Relaxed structures: In0.5Ga0.5P/In0.3125Al0.125Ga0.5625As on GaAs(001)

Each layer is strained to the substrate's lattice, and an alloy is one quasirandom cell.

A superlattice of the two layers (Al2As24Ga25In21P24), relaxed in r2SCAN:
96
Lattice="7.9917 0 0 0 7.9917 0 0 0 34.7644" pbc="T T T"
Ga 4.029 4.035 0.699
Ga 7.949 4.047 0.658
Ga 4.041 7.941 0.695
In 7.957 7.947 0.702
P 1.986 4.034 1.919
P 5.996 4.089 2.042
P 2.115 7.97 2.036
P 5.884 7.891 2.16
In 2.042 2.045 3.481
In 5.961 2.032 3.529
In 2.032 5.961 3.539
Ga 5.955 5.951 3.505
P 7.873 5.992 4.864
P 0.018 1.993 4.972
P 4.112 5.885 4.985
P 3.989 2.112 5.093
Ga 4.037 4.034 6.449
In 7.958 4.028 6.44
In 4.031 7.962 6.444
In 7.949 7.953 6.443
P 2.107 4.106 7.801
P 5.89 3.999 7.915
P 1.993 7.881 7.916
P 5.992 0.009 8.03
In 2.029 2.032 9.26
Ga 5.955 2.037 9.28
Ga 2.034 5.957 9.253
Ga 5.964 5.966 9.266
P 0.005 5.884 10.515
P 7.883 2.115 10.623
P 3.997 5.996 10.617
P 4.099 1.992 10.726
Ga 4.02 4.028 11.959
Ga 7.955 4.037 11.981
Ga 4.033 7.955 11.995
In 7.964 7.962 11.966
P 2.011 3.991 13.219
P 2.1 0.015 13.328
P 5.966 4.109 13.322
P 5.901 7.878 13.431
In 2.052 2.04 14.826
In 5.952 2.031 14.773
In 2.041 5.962 14.784
Ga 5.945 5.956 14.799
P 7.89 5.912 16.13
P 7.971 2.093 16.255
P 4.093 5.973 16.283
P 4.034 2.004 16.408
Ga 7.945 4.042 17.559
Ga 4.048 7.949 17.648
In 7.949 7.958 17.613
Ga 4.04 4.027 17.661
As 1.959 4.034 18.934
As 6.032 4.085 19.085
As 2.087 7.973 19.059
As 5.915 7.89 19.209
In 1.974 2.05 20.595
In 6.013 2.032 20.66
Ga 6.004 5.945 20.665
In 1.975 5.958 20.652
As 4.08 5.884 22.138
As 3.974 2.104 22.212
As 7.899 5.993 22.225
As 0.017 1.987 22.303
Ga 4.006 4.012 23.663
Ga 7.981 4.007 23.669
In 4.002 7.972 23.665
Al 7.978 7.97 23.682
As 2.012 4.004 25.074
As 5.98 3.994 25.087
As 1.9 7.978 25.183
As 6.084 7.99 25.196
Al 1.998 2.025 26.537
Ga 5.995 2.03 26.54
Ga 1.996 5.956 26.539
Ga 5.994 5.959 26.539
As 7.984 2.108 27.93
As 7.99 5.888 27.921
As 4.008 1.99 27.965
As 3.996 5.995 27.952
Ga 4.007 4.002 29.366
Ga 7.973 4.007 29.435
Ga 4.016 7.978 29.4
In 7.974 7.987 29.42
As 2.02 3.982 30.763
As 5.96 4.074 30.835
As 2.104 0.024 30.873
As 5.892 7.898 30.949
In 5.953 2.027 32.424
Ga 5.941 5.95 32.404
In 2.035 5.962 32.414
In 2.052 2.041 32.478
As 7.888 5.912 33.861
As 7.973 2.086 34.013
As 4.086 5.976 33.99
As 4.032 2 34.142
